Relaxed structures from a DFT study of these cases:
- a 2-atom Co cluster on bare Si(100), with buckled dimers (p(2×2))
- a single Co adatom on bare Si(100), with buckled dimers (p(2×2))
- a 3-atom Co cluster on bare Si(100), with buckled dimers (p(2×2))
- a 4-atom Co cluster on bare Si(100), with buckled dimers (p(2×2))
- a 5-atom Co cluster on bare Si(100), with buckled dimers (p(2×2))
- a 6-atom Co cluster on bare Si(100), with buckled dimers (p(2×2))

They can include metastable forms and reference structures, such as a clean host or a free molecule. Learned potentials proposed many of the starting structures, and made any amorphous part.

A slab (Co2H16Si56, net moment 2 μB), relaxed in rev-vdW-DF2 with the first 32 atoms held:
74
Lattice="10.8715 0 0 0 10.8715 0 0 0 27.7" pbc="T T F"
H 0.814 0.798 2.007
H 6.227 0.815 2
H 1.92 1.904 2.007
H 7.338 1.927 2
H 3.515 3.532 2.007
H 8.969 3.509 2
H 4.622 4.638 2.007
H 10.08 4.621 2
H 6.25 6.233 2.007
H 0.791 6.251 2
H 7.356 7.34 2.007
H 1.903 7.362 2
H 3.533 8.945 2
H 8.951 8.968 2.007
H 4.644 10.056 2
H 10.057 10.074 2.007
Si 0 0 2.928
Si 5.436 0 2.928
Si 2.718 2.718 2.928
Si 8.154 2.718 2.928
Si 0 5.436 2.928
Si 5.436 5.436 2.928
Si 2.718 8.154 2.928
Si 8.154 8.154 2.928
Si 4.077 1.359 4.287
Si 9.513 1.359 4.287
Si 1.359 4.077 4.287
Si 6.795 4.077 4.287
Si 4.077 6.795 4.287
Si 9.513 6.795 4.287
Si 1.359 9.513 4.287
Si 6.795 9.513 4.287
Si 8.131 0.044 5.647
Si 2.713 5.443 5.65
Si 8.169 5.421 5.649
Si 5.386 8.198 5.646
Si 5.472 2.686 5.664
Si 10.846 2.73 5.659
Si 0.021 8.126 5.655
Si 2.731 10.857 5.663
Si 4.094 4.066 6.947
Si 6.759 6.8 6.901
Si 9.518 9.54 6.913
Si 1.35 1.357 6.962
Si 6.815 1.364 7.136
Si 9.491 4.071 7.093
Si 1.388 6.794 7.087
Si 4.065 9.533 7.124
Si 8.077 8.227 8.18
Si 2.744 2.696 8.284
Si 5.449 5.437 8.268
Si 0.006 10.842 8.304
Si 0.078 5.348 8.462
Si 2.724 8.141 8.536
Si 8.186 2.719 8.586
Si 5.453 10.866 8.555
Si 9.567 7.034 9.471
Si 9.674 1.338 9.837
Si 4.132 1.52 9.832
Si 1.379 3.895 9.825
Si 6.673 4.152 9.805
Co 8.912 4.875 9.789
Si 4.218 6.778 9.793
Si 6.779 9.332 9.843
Si 1.256 9.504 9.837
Si 3.444 4.711 10.54
Si 2.059 0.721 10.564
Si 8.832 10.164 10.58
Si 7.512 6.188 10.944
Si 10.405 8.559 11.239
Si 0.439 2.277 11.328
Si 5.063 3.179 11.313
Si 5.77 7.749 11.345
Co 9.589 6.428 11.556

A slab (Co3H16Si56, net moment 7 μB), relaxed in r2SCAN+rVV10 with the first 32 atoms held:
75
Lattice="10.8715 0 0 0 10.8715 0 0 0 27.7" pbc="T T F"
H 0.814 0.798 2.007
H 6.227 0.815 2
H 1.92 1.904 2.007
H 7.338 1.927 2
H 3.515 3.532 2.007
H 8.969 3.509 2
H 4.622 4.638 2.007
H 10.08 4.621 2
H 6.25 6.233 2.007
H 0.791 6.251 2
H 7.356 7.34 2.007
H 1.903 7.362 2
H 3.533 8.945 2
H 8.951 8.968 2.007
H 4.644 10.056 2
H 10.057 10.074 2.007
Si 0 0 2.928
Si 5.436 0 2.928
Si 2.718 2.718 2.928
Si 8.154 2.718 2.928
Si 0 5.436 2.928
Si 5.436 5.436 2.928
Si 2.718 8.154 2.928
Si 8.154 8.154 2.928
Si 4.077 1.359 4.287
Si 9.513 1.359 4.287
Si 1.359 4.077 4.287
Si 6.795 4.077 4.287
Si 4.077 6.795 4.287
Si 9.513 6.795 4.287
Si 1.359 9.513 4.287
Si 6.795 9.513 4.287
Si 8.143 0.008 5.639
Si 5.46 2.682 5.644
Si 10.835 2.762 5.642
Si 8.166 5.434 5.649
Si 5.407 8.192 5.648
Si 2.73 10.86 5.639
Si 2.706 5.446 5.651
Si 0.04 8.106 5.653
Si 1.35 1.381 6.897
Si 4.081 4.061 6.927
Si 6.796 6.824 6.933
Si 9.533 9.499 6.906
Si 6.803 1.341 7.066
Si 9.498 4.103 7.084
Si 1.373 6.759 7.109
Si 4.052 9.518 7.078
Si 0.014 0.004 8.192
Si 5.437 5.442 8.241
Si 2.718 2.695 8.259
Si 8.168 8.185 8.271
Si 8.134 2.739 8.451
Si 0.011 5.399 8.536
Si 2.726 8.129 8.496
Si 5.43 10.865 8.462
Si 9.585 1.308 9.618
Si 4.122 1.519 9.711
Si 6.747 9.362 9.728
Si 1.336 9.643 9.663
Si 1.37 3.888 9.832
Si 6.667 4.081 9.755
Si 4.206 6.775 9.78
Si 9.511 6.899 9.79
Si 3.451 4.696 10.514
Si 7.425 6.147 10.503
Si 8.475 10.463 10.829
Si 2.489 0.423 10.942
Si 10.396 8.779 10.949
Si 0.511 2.046 11.114
Si 5.046 3.131 11.211
Si 5.853 7.721 11.215
Co 0.718 10.583 12.025
Co 9.59 1.12 12.052
Co 9.52 9.777 12.768

A slab (Co3H16Si56, net moment 7 μB), relaxed in r2SCAN+rVV10 with the first 32 atoms held:
75
Lattice="10.8715 0 0 0 10.8715 0 0 0 27.7" pbc="T T F"
H 0.814 0.798 2.007
H 6.227 0.815 2
H 1.92 1.904 2.007
H 7.338 1.927 2
H 3.515 3.532 2.007
H 8.969 3.509 2
H 4.622 4.638 2.007
H 10.08 4.621 2
H 6.25 6.233 2.007
H 0.791 6.251 2
H 7.356 7.34 2.007
H 1.903 7.362 2
H 3.533 8.945 2
H 8.951 8.968 2.007
H 4.644 10.056 2
H 10.057 10.074 2.007
Si 0 0 2.928
Si 5.436 0 2.928
Si 2.718 2.718 2.928
Si 8.154 2.718 2.928
Si 0 5.436 2.928
Si 5.436 5.436 2.928
Si 2.718 8.154 2.928
Si 8.154 8.154 2.928
Si 4.077 1.359 4.287
Si 9.513 1.359 4.287
Si 1.359 4.077 4.287
Si 6.795 4.077 4.287
Si 4.077 6.795 4.287
Si 9.513 6.795 4.287
Si 1.359 9.513 4.287
Si 6.795 9.513 4.287
Si 8.133 0.013 5.647
Si 5.46 2.68 5.644
Si 10.837 2.755 5.643
Si 8.161 5.438 5.648
Si 0.037 8.117 5.644
Si 5.411 8.192 5.648
Si 2.738 10.857 5.649
Si 2.71 5.436 5.65
Si 1.351 1.377 6.909
Si 4.083 4.047 6.935
Si 6.791 6.824 6.938
Si 9.521 9.497 6.907
Si 6.779 1.336 7.083
Si 9.497 4.101 7.072
Si 1.378 6.775 7.079
Si 4.086 9.533 7.092
Si 5.436 5.435 8.245
Si 0.022 10.851 8.201
Si 2.73 2.671 8.277
Si 8.164 8.185 8.278
Si 8.114 2.75 8.438
Si 5.435 0.002 8.54
Si -0.001 5.435 8.485
Si 2.744 8.133 8.462
Si 9.557 1.312 9.597
Si 1.317 9.568 9.655
Si 4.038 1.461 9.813
Si 1.399 3.988 9.752
Si 6.646 4.066 9.769
Si 4.227 6.805 9.774
Si 9.502 6.889 9.774
Si 6.828 9.392 9.791
Si 3.47 4.734 10.512
Si 7.431 6.127 10.507
Si 0.479 2.174 10.938
Si 8.629 10.414 10.914
Si 2.292 0.366 10.984
Si 10.511 8.641 11.007
Si 5.011 3.129 11.224
Si 5.882 7.721 11.218
Co 9.579 1.28 12.023
Co 0.886 0.696 12.719
Co 10.039 9.972 12.738

A slab (Co3H16Si56, net moment 5 μB), relaxed in r2SCAN+rVV10 with the first 32 atoms held:
75
Lattice="10.8715 0 0 0 10.8715 0 0 0 27.7" pbc="T T F"
H 0.814 0.798 2.007
H 6.227 0.815 2
H 1.92 1.904 2.007
H 7.338 1.927 2
H 3.515 3.532 2.007
H 8.969 3.509 2
H 4.622 4.638 2.007
H 10.08 4.621 2
H 6.25 6.233 2.007
H 0.791 6.251 2
H 7.356 7.34 2.007
H 1.903 7.362 2
H 3.533 8.945 2
H 8.951 8.968 2.007
H 4.644 10.056 2
H 10.057 10.074 2.007
Si 0 0 2.928
Si 5.436 0 2.928
Si 2.718 2.718 2.928
Si 8.154 2.718 2.928
Si 0 5.436 2.928
Si 5.436 5.436 2.928
Si 2.718 8.154 2.928
Si 8.154 8.154 2.928
Si 4.077 1.359 4.287
Si 9.513 1.359 4.287
Si 1.359 4.077 4.287
Si 6.795 4.077 4.287
Si 4.077 6.795 4.287
Si 9.513 6.795 4.287
Si 1.359 9.513 4.287
Si 6.795 9.513 4.287
Si 8.122 0.01 5.639
Si 5.452 2.7 5.64
Si 10.848 2.756 5.633
Si 8.163 5.437 5.642
Si 0.037 8.098 5.636
Si 2.762 10.847 5.624
Si 2.693 5.457 5.693
Si 5.398 8.193 5.665
Si 1.417 1.394 6.86
Si 6.788 6.814 6.937
Si 9.486 9.445 6.87
Si 4.127 4.096 6.963
Si 6.732 1.314 7.061
Si 9.516 4.114 7.056
Si 4.046 9.529 7.116
Si 1.328 6.798 7.154
Si 0.102 10.773 8.044
Si 8.15 2.686 8.336
Si 2.716 2.753 8.261
Si 5.482 5.454 8.314
Si 8.084 8.225 8.282
Si 5.363 0.028 8.55
Si 10.766 5.474 8.581
Si 2.722 8.149 8.551
Si 9.707 1.224 9.38
Si 1.389 4.046 9.733
Si 6.862 4.134 9.7
Si 4.297 6.875 9.839
Si 6.828 9.515 9.786
Si 1.245 9.605 9.767
Si 3.983 1.513 9.856
Si 9.248 6.955 9.912
Co 9.008 4.771 10.485
Si 1.829 0.85 10.583
Si 3.423 4.86 10.588
Si 9.995 9.086 10.651
Co 8.562 2.378 10.898
Si 0.149 2.469 10.995
Si 8.434 10.81 11.01
Si 4.993 3.241 11.13
Si 7.395 6.133 11.349
Si 5.838 7.952 11.289
Co 7.045 3.965 11.916

A slab (Co3H16Si56, net moment 7 μB), relaxed in r2SCAN+rVV10 with the first 32 atoms held:
75
Lattice="10.8715 0 0 0 10.8715 0 0 0 27.7" pbc="T T F"
H 0.814 0.798 2.007
H 6.227 0.815 2
H 1.92 1.904 2.007
H 7.338 1.927 2
H 3.515 3.532 2.007
H 8.969 3.509 2
H 4.622 4.638 2.007
H 10.08 4.621 2
H 6.25 6.233 2.007
H 0.791 6.251 2
H 7.356 7.34 2.007
H 1.903 7.362 2
H 3.533 8.945 2
H 8.951 8.968 2.007
H 4.644 10.056 2
H 10.057 10.074 2.007
Si 0 0 2.928
Si 5.436 0 2.928
Si 2.718 2.718 2.928
Si 8.154 2.718 2.928
Si 0 5.436 2.928
Si 5.436 5.436 2.928
Si 2.718 8.154 2.928
Si 8.154 8.154 2.928
Si 4.077 1.359 4.287
Si 9.513 1.359 4.287
Si 1.359 4.077 4.287
Si 6.795 4.077 4.287
Si 4.077 6.795 4.287
Si 9.513 6.795 4.287
Si 1.359 9.513 4.287
Si 6.795 9.513 4.287
Si 8.145 0.008 5.638
Si 5.461 2.68 5.643
Si 10.835 2.764 5.64
Si 2.702 5.446 5.648
Si 8.167 5.433 5.644
Si 5.409 8.192 5.647
Si 2.732 10.858 5.635
Si 0.036 8.108 5.654
Si 1.354 1.385 6.892
Si 4.08 4.061 6.924
Si 6.804 6.825 6.932
Si 9.532 9.504 6.915
Si 6.806 1.339 7.068
Si 9.5 4.107 7.086
Si 1.368 6.757 7.111
Si 4.05 9.517 7.078
Si 0.022 0.013 8.195
Si 5.44 5.443 8.226
Si 2.723 2.692 8.257
Si 8.166 8.185 8.278
Si 8.137 2.742 8.452
Si 0.002 5.407 8.547
Si 2.719 8.13 8.493
Si 5.43 10.863 8.46
Si 9.564 1.281 9.629
Si 4.129 1.52 9.714
Si 6.67 4.098 9.743
Si 6.727 9.345 9.731
Si 1.334 9.648 9.67
Si 1.36 3.874 9.831
Si 4.193 6.752 9.757
Si 9.515 6.924 9.816
Si 3.445 4.67 10.501
Si 7.425 6.165 10.498
Si 8.462 10.418 10.831
Si 2.517 0.402 10.935
Si 10.37 8.834 10.965
Si 0.562 2.044 11.163
Si 5.055 3.138 11.195
Si 5.825 7.701 11.2
Co 9.565 1.184 11.983
Co 0.714 10.649 12.013
Co 9.542 9.861 12.812

A slab (Co3H16Si56, net moment 3 μB), relaxed in r2SCAN+rVV10 with the first 32 atoms held:
75
Lattice="10.8715 0 0 0 10.8715 0 0 0 27.7" pbc="T T F"
H 0.814 0.798 2.007
H 6.227 0.815 2
H 1.92 1.904 2.007
H 7.338 1.927 2
H 3.515 3.532 2.007
H 8.969 3.509 2
H 4.622 4.638 2.007
H 10.08 4.621 2
H 6.25 6.233 2.007
H 0.791 6.251 2
H 7.356 7.34 2.007
H 1.903 7.362 2
H 3.533 8.945 2
H 8.951 8.968 2.007
H 4.644 10.056 2
H 10.057 10.074 2.007
Si 0 0 2.928
Si 5.436 0 2.928
Si 2.718 2.718 2.928
Si 8.154 2.718 2.928
Si 0 5.436 2.928
Si 5.436 5.436 2.928
Si 2.718 8.154 2.928
Si 8.154 8.154 2.928
Si 4.077 1.359 4.287
Si 9.513 1.359 4.287
Si 1.359 4.077 4.287
Si 6.795 4.077 4.287
Si 4.077 6.795 4.287
Si 9.513 6.795 4.287
Si 1.359 9.513 4.287
Si 6.795 9.513 4.287
Si 2.703 0.012 5.642
Si 8.159 0.004 5.647
Si 5.5 2.673 5.649
Si 10.816 2.775 5.611
Si 2.718 5.435 5.644
Si 8.087 5.476 5.644
Si 5.333 8.244 5.632
Si 0.052 8.107 5.652
Si 1.293 1.381 6.919
Si 4.093 4.033 6.909
Si 6.715 6.904 6.897
Si 9.544 9.492 6.924
Si 9.547 4.173 7.048
Si 6.875 1.364 7.096
Si 1.411 6.771 7.092
Si 4.037 9.582 7.106
Co 7.563 5.186 8.135
Si 2.72 2.683 8.214
Si 8.174 8.147 8.241
Si 5.356 5.428 8.278
Si 10.864 10.86 8.286
Si 5.48 0.024 8.473
Si 8.175 2.8 8.501
Si 0.039 5.475 8.528
Si 2.726 8.17 8.505
Co 10.444 3.153 8.911
Si 4.1 1.482 9.73
Si 6.807 9.377 9.723
Si 1.518 3.997 9.755
Si 4.285 6.922 9.787
Si 9.574 6.976 9.764
Si 1.228 9.496 9.789
Si 9.716 1.339 9.921
Si 6.748 3.928 9.954
Co 9.006 4.624 10.111
Si 7.415 6.148 10.399
Si 2.061 0.683 10.458
Si 3.531 4.862 10.516
Si 8.841 10.186 10.524
Si 4.948 3.136 11.231
Si 0.561 2.333 11.251
Si 5.928 7.78 11.272
Si 10.428 8.629 11.251

A slab (Co3H16Si56, net moment 1 μB), relaxed in r2SCAN+rVV10 with the first 32 atoms held:
75
Lattice="10.8715 0 0 0 10.8715 0 0 0 27.7" pbc="T T F"
H 0.814 0.798 2.007
H 6.227 0.815 2
H 1.92 1.904 2.007
H 7.338 1.927 2
H 3.515 3.532 2.007
H 8.969 3.509 2
H 4.622 4.638 2.007
H 10.08 4.621 2
H 6.25 6.233 2.007
H 0.791 6.251 2
H 7.356 7.34 2.007
H 1.903 7.362 2
H 3.533 8.945 2
H 8.951 8.968 2.007
H 4.644 10.056 2
H 10.057 10.074 2.007
Si 0 0 2.928
Si 5.436 0 2.928
Si 2.718 2.718 2.928
Si 8.154 2.718 2.928
Si 0 5.436 2.928
Si 5.436 5.436 2.928
Si 2.718 8.154 2.928
Si 8.154 8.154 2.928
Si 4.077 1.359 4.287
Si 9.513 1.359 4.287
Si 1.359 4.077 4.287
Si 6.795 4.077 4.287
Si 4.077 6.795 4.287
Si 9.513 6.795 4.287
Si 1.359 9.513 4.287
Si 6.795 9.513 4.287
Si 8.128 0.022 5.632
Si 8.198 5.379 5.637
Si 0.006 8.161 5.616
Si 5.387 8.191 5.631
Si 5.458 2.726 5.664
Si 10.846 2.74 5.653
Si 2.711 5.453 5.67
Si 2.738 10.834 5.655
Si 6.849 6.843 6.82
Si 1.328 1.326 6.919
Si 9.53 9.554 6.911
Si 4.05 4.048 6.977
Si 1.327 6.832 7.025
Si 6.782 1.34 7.063
Si 9.503 4.042 7.125
Si 4.032 9.456 7.122
Si 2.768 2.571 8.232
Si 8.196 8.16 8.176
Si 0.016 10.851 8.279
Si 10.848 5.501 8.434
Si 8.123 2.647 8.514
Si 5.744 5.809 8.548
Si 2.592 8.149 8.536
Si 5.429 10.836 8.451
Co 4.263 4.305 9.241
Si 1.826 4.455 9.451
Si 9.47 6.944 9.733
Si 6.863 9.404 9.664
Si 9.476 1.156 9.792
Si 6.485 3.847 9.798
Si 3.644 6.395 9.809
Si 1.191 9.571 9.833
Si 4.006 1.172 9.886
Si 7.455 5.84 10.431
Si 5.765 7.452 10.383
Co 2.529 2.672 10.497
Si 0.697 1.641 10.732
Si 8.725 10.106 10.932
Si 4.816 2.998 11.307
Si 10.449 8.486 11.283
Si 2.378 0.12 11.445
Co 5.037 5.546 11.469
Si 2.996 4.597 11.604

A slab (Co3H16Si56, net moment 5 μB), relaxed in PBEsol with the first 32 atoms held:
75
Lattice="10.8715 0 0 0 10.8715 0 0 0 27.7" pbc="T T F"
H 0.814 0.798 2.007
H 6.227 0.815 2
H 1.92 1.904 2.007
H 7.338 1.927 2
H 3.515 3.532 2.007
H 8.969 3.509 2
H 4.622 4.638 2.007
H 10.08 4.621 2
H 6.25 6.233 2.007
H 0.791 6.251 2
H 7.356 7.34 2.007
H 1.903 7.362 2
H 3.533 8.945 2
H 8.951 8.968 2.007
H 4.644 10.056 2
H 10.057 10.074 2.007
Si 0 0 2.928
Si 5.436 0 2.928
Si 2.718 2.718 2.928
Si 8.154 2.718 2.928
Si 0 5.436 2.928
Si 5.436 5.436 2.928
Si 2.718 8.154 2.928
Si 8.154 8.154 2.928
Si 4.077 1.359 4.287
Si 9.513 1.359 4.287
Si 1.359 4.077 4.287
Si 6.795 4.077 4.287
Si 4.077 6.795 4.287
Si 9.513 6.795 4.287
Si 1.359 9.513 4.287
Si 6.795 9.513 4.287
Si 8.146 0.009 5.63
Si 5.461 2.679 5.632
Si 10.835 2.76 5.637
Si 8.166 5.433 5.644
Si 2.7 5.452 5.64
Si 5.412 8.189 5.645
Si 2.734 10.854 5.634
Si 0.035 8.114 5.654
Si 1.36 1.386 6.894
Si 4.09 4.072 6.905
Si 6.819 6.839 6.936
Si 9.542 9.527 6.919
Si 6.8 1.333 7.049
Si 9.497 4.097 7.077
Si 1.367 6.758 7.103
Si 4.056 9.513 7.073
Si 0.031 0.03 8.222
Si 2.737 2.706 8.236
Si 5.45 5.443 8.217
Si 8.181 8.2 8.282
Si 8.112 2.739 8.431
Si 0.011 5.387 8.519
Si 2.741 8.111 8.478
Si 5.444 10.852 8.451
Si 9.489 1.262 9.636
Si 4.175 1.555 9.676
Si 6.642 4.065 9.734
Si 4.205 6.745 9.746
Si 6.71 9.318 9.734
Si 1.356 9.615 9.654
Si 1.36 3.861 9.814
Si 9.493 6.868 9.779
Si 3.469 4.636 10.423
Si 7.378 6.153 10.423
Si 10.349 8.817 10.811
Si 2.578 0.404 10.881
Si 0.634 1.885 10.949
Si 8.429 10.388 10.881
Si 5.061 3.123 11.232
Si 5.811 7.685 11.223
Co 0.751 10.545 11.788
Co 9.695 1.076 11.878
Co 9.681 9.789 12.691

A slab (Co3H16Si56, net moment 7 μB), relaxed in rev-vdW-DF2 with the first 32 atoms held:
75
Lattice="10.8715 0 0 0 10.8715 0 0 0 27.7" pbc="T T F"
H 0.814 0.798 2.007
H 6.227 0.815 2
H 1.92 1.904 2.007
H 7.338 1.927 2
H 3.515 3.532 2.007
H 8.969 3.509 2
H 4.622 4.638 2.007
H 10.08 4.621 2
H 6.25 6.233 2.007
H 0.791 6.251 2
H 7.356 7.34 2.007
H 1.903 7.362 2
H 3.533 8.945 2
H 8.951 8.968 2.007
H 4.644 10.056 2
H 10.057 10.074 2.007
Si 0 0 2.928
Si 5.436 0 2.928
Si 2.718 2.718 2.928
Si 8.154 2.718 2.928
Si 0 5.436 2.928
Si 5.436 5.436 2.928
Si 2.718 8.154 2.928
Si 8.154 8.154 2.928
Si 4.077 1.359 4.287
Si 9.513 1.359 4.287
Si 1.359 4.077 4.287
Si 6.795 4.077 4.287
Si 4.077 6.795 4.287
Si 9.513 6.795 4.287
Si 1.359 9.513 4.287
Si 6.795 9.513 4.287
Si 8.147 0.007 5.648
Si 10.835 2.763 5.647
Si 2.732 10.859 5.646
Si 5.459 2.681 5.653
Si 2.704 5.444 5.658
Si 8.166 5.435 5.653
Si 0.035 8.109 5.664
Si 5.41 8.19 5.658
Si 1.354 1.387 6.913
Si 4.082 4.062 6.95
Si 9.536 9.508 6.94
Si 6.807 6.827 6.956
Si 6.804 1.337 7.082
Si 9.498 4.103 7.096
Si 1.37 6.759 7.126
Si 4.05 9.516 7.097
Si 0.03 0.014 8.231
Si 2.717 2.697 8.289
Si 5.442 5.444 8.26
Si 8.167 8.189 8.311
Si 8.133 2.742 8.469
Si 2.72 8.129 8.52
Si 5.43 10.863 8.488
Si 0.002 5.402 8.56
Si 9.559 1.286 9.659
Si 1.349 9.656 9.717
Si 4.115 1.511 9.75
Si 6.665 4.082 9.781
Si 4.197 6.76 9.796
Si 9.508 6.902 9.841
Si 6.714 9.335 9.777
Si 1.354 3.884 9.873
Si 3.451 4.67 10.548
Si 7.412 6.155 10.552
Si 8.457 10.433 10.867
Si 2.561 0.367 11.05
Si 10.406 8.791 10.989
Si 0.581 2.001 11.143
Si 5.062 3.114 11.262
Si 5.807 7.712 11.291
Co 9.588 1.158 12.029
Co 0.677 10.643 12.032
Co 9.527 9.828 12.779

A slab (Co3H16Si56), relaxed in PBEsol with the first 32 atoms held:
75
Lattice="10.8715 0 0 0 10.8715 0 0 0 27.7" pbc="T T F"
H 0.814 0.798 2.007
H 6.227 0.815 2
H 1.92 1.904 2.007
H 7.338 1.927 2
H 3.515 3.532 2.007
H 8.969 3.509 2
H 4.622 4.638 2.007
H 10.08 4.621 2
H 6.25 6.233 2.007
H 0.791 6.251 2
H 7.356 7.34 2.007
H 1.903 7.362 2
H 3.533 8.945 2
H 8.951 8.968 2.007
H 4.644 10.056 2
H 10.057 10.074 2.007
Si 0 0 2.928
Si 5.436 0 2.928
Si 2.718 2.718 2.928
Si 8.154 2.718 2.928
Si 0 5.436 2.928
Si 5.436 5.436 2.928
Si 2.718 8.154 2.928
Si 8.154 8.154 2.928
Si 4.077 1.359 4.287
Si 9.513 1.359 4.287
Si 1.359 4.077 4.287
Si 6.795 4.077 4.287
Si 4.077 6.795 4.287
Si 9.513 6.795 4.287
Si 1.359 9.513 4.287
Si 6.795 9.513 4.287
Si 8.158 0.009 5.603
Si 5.441 2.706 5.633
Si 10.828 2.749 5.645
Si 2.72 5.454 5.62
Si 0.064 8.115 5.635
Si 2.732 10.834 5.641
Si 8.143 5.437 5.656
Si 5.404 8.163 5.653
Si 1.378 1.362 6.919
Si 4.026 4.051 6.924
Si 9.598 9.559 6.863
Si 6.82 1.351 6.988
Si 6.83 6.874 6.988
Si 4.136 9.576 7.041
Si 9.743 4.355 7.099
Si 1.502 6.868 7.054
Co 10.584 2.337 8.03
Co 7.699 5.104 8.034
Si 8.297 2.74 8.145
Si 8.237 8.276 8.203
Si 2.627 2.769 8.281
Si 5.518 0.032 8.415
Si 10.58 0.097 8.449
Si 5.436 5.126 8.441
Si 2.854 8.245 8.463
Si 0.268 5.692 8.629
Co 9.643 4.169 9.445
Si 4.194 1.57 9.614
Si 1.605 9.917 9.625
Si 4.485 7.006 9.678
Si 9.777 7.251 9.737
Si 6.958 9.543 9.711
Si 1.383 3.996 9.893
Si 7.459 3.878 10.046
Si 7.741 6.227 10.091
Si 10.045 2.073 10.239
Si 8.837 0.034 10.282
Si 5.182 3.528 10.394
Si 3.463 5.07 10.452
Si 10.478 9.303 10.632
Si 2.399 0.823 10.86
Si 6.194 7.759 11.163
Si 0.958 2.438 11.746

A slab (Co3H16Si56, net moment 3 μB), relaxed in rev-vdW-DF2 with the first 32 atoms held:
75
Lattice="10.8715 0 0 0 10.8715 0 0 0 27.7" pbc="T T F"
H 0.814 0.798 2.007
H 6.227 0.815 2
H 1.92 1.904 2.007
H 7.338 1.927 2
H 3.515 3.532 2.007
H 8.969 3.509 2
H 4.622 4.638 2.007
H 10.08 4.621 2
H 6.25 6.233 2.007
H 0.791 6.251 2
H 7.356 7.34 2.007
H 1.903 7.362 2
H 3.533 8.945 2
H 8.951 8.968 2.007
H 4.644 10.056 2
H 10.057 10.074 2.007
Si 0 0 2.928
Si 5.436 0 2.928
Si 2.718 2.718 2.928
Si 8.154 2.718 2.928
Si 0 5.436 2.928
Si 5.436 5.436 2.928
Si 2.718 8.154 2.928
Si 8.154 8.154 2.928
Si 4.077 1.359 4.287
Si 9.513 1.359 4.287
Si 1.359 4.077 4.287
Si 6.795 4.077 4.287
Si 4.077 6.795 4.287
Si 9.513 6.795 4.287
Si 1.359 9.513 4.287
Si 6.795 9.513 4.287
Si 10.818 2.774 5.627
Si 5.325 8.254 5.64
Si 2.697 0.021 5.654
Si 8.162 0.001 5.653
Si 5.496 2.674 5.657
Si 2.721 5.43 5.653
Si 8.086 5.474 5.656
Si 0.048 8.109 5.663
Si 4.093 4.031 6.936
Si 6.719 6.919 6.904
Si 9.544 9.496 6.949
Si 1.293 1.387 6.956
Si 6.878 1.364 7.099
Si 9.568 4.186 7.076
Si 1.419 6.777 7.099
Si 4.033 9.593 7.123
Co 7.597 5.218 8.136
Si 2.72 2.69 8.267
Si 5.367 5.43 8.295
Si 8.182 8.139 8.278
Si 10.863 10.861 8.324
Si 5.488 0.027 8.494
Si 8.164 2.783 8.524
Si 2.726 8.174 8.523
Si 0.07 5.485 8.56
Co 10.399 3.156 8.973
Si 4.132 1.493 9.776
Si 1.502 3.999 9.822
Si 4.284 6.917 9.803
Si 9.612 7 9.81
Si 6.794 9.366 9.758
Si 1.237 9.498 9.823
Si 9.714 1.319 9.985
Si 6.775 3.939 9.978
Co 9.035 4.737 10.094
Si 2.084 0.689 10.501
Si 7.416 6.18 10.453
Si 3.518 4.865 10.581
Si 8.83 10.166 10.592
Si 0.556 2.322 11.35
Si 4.985 3.149 11.297
Si 5.896 7.791 11.341
Si 10.459 8.626 11.345

A slab (Co4H16Si56, net moment 6 μB), relaxed in r2SCAN+rVV10 with the first 32 atoms held:
76
Lattice="10.8715 0 0 0 10.8715 0 0 0 27.7" pbc="T T F"
H 0.814 0.798 2.007
H 6.227 0.815 2
H 1.92 1.904 2.007
H 7.338 1.927 2
H 3.515 3.532 2.007
H 8.969 3.509 2
H 4.622 4.638 2.007
H 10.08 4.621 2
H 6.25 6.233 2.007
H 0.791 6.251 2
H 7.356 7.34 2.007
H 1.903 7.362 2
H 3.533 8.945 2
H 8.951 8.968 2.007
H 4.644 10.056 2
H 10.057 10.074 2.007
Si 0 0 2.928
Si 5.436 0 2.928
Si 2.718 2.718 2.928
Si 8.154 2.718 2.928
Si 0 5.436 2.928
Si 5.436 5.436 2.928
Si 2.718 8.154 2.928
Si 8.154 8.154 2.928
Si 4.077 1.359 4.287
Si 9.513 1.359 4.287
Si 1.359 4.077 4.287
Si 6.795 4.077 4.287
Si 4.077 6.795 4.287
Si 9.513 6.795 4.287
Si 1.359 9.513 4.287
Si 6.795 9.513 4.287
Si 8.135 0.012 5.638
Si 5.44 2.7 5.638
Si 8.161 5.434 5.622
Si 2.675 5.467 5.65
Si 5.399 8.202 5.64
Si 0.011 2.724 5.657
Si 0.028 8.117 5.659
Si 2.758 10.841 5.657
Si 1.407 1.357 6.947
Si 4.04 4.07 6.91
Si 6.809 6.849 6.895
Si 9.531 9.518 6.918
Si 6.733 1.305 7.044
Si 9.52 4.092 7.013
Si 1.355 6.785 7.131
Si 4.077 9.502 7.129
Si 5.365 5.531 8.148
Si 0.097 10.801 8.234
Si 8.2 2.614 8.335
Si 2.794 2.668 8.309
Si 8.133 8.22 8.253
Si 0.047 5.397 8.59
Si 2.742 8.116 8.565
Si 5.443 10.839 8.56
Co 8.682 4.814 9.104
Si 6.534 3.985 9.394
Si 9.556 1.171 9.581
Si 9.445 6.911 9.741
Si 4.048 1.404 9.843
Si 1.495 3.944 9.846
Si 4.287 6.788 9.842
Si 6.838 9.371 9.829
Si 1.43 9.662 9.828
Co 9.961 3.458 10.421
Si 3.587 4.698 10.625
Si 10.228 8.914 10.619
Si 7.513 5.923 10.834
Si 0.675 1.948 10.949
Si 5.232 3.059 11.129
Si 8.54 10.455 11.108
Si 2.423 0.385 11.298
Co 7.681 3.712 11.315
Si 5.927 7.712 11.303
Co 9.267 1.718 11.815
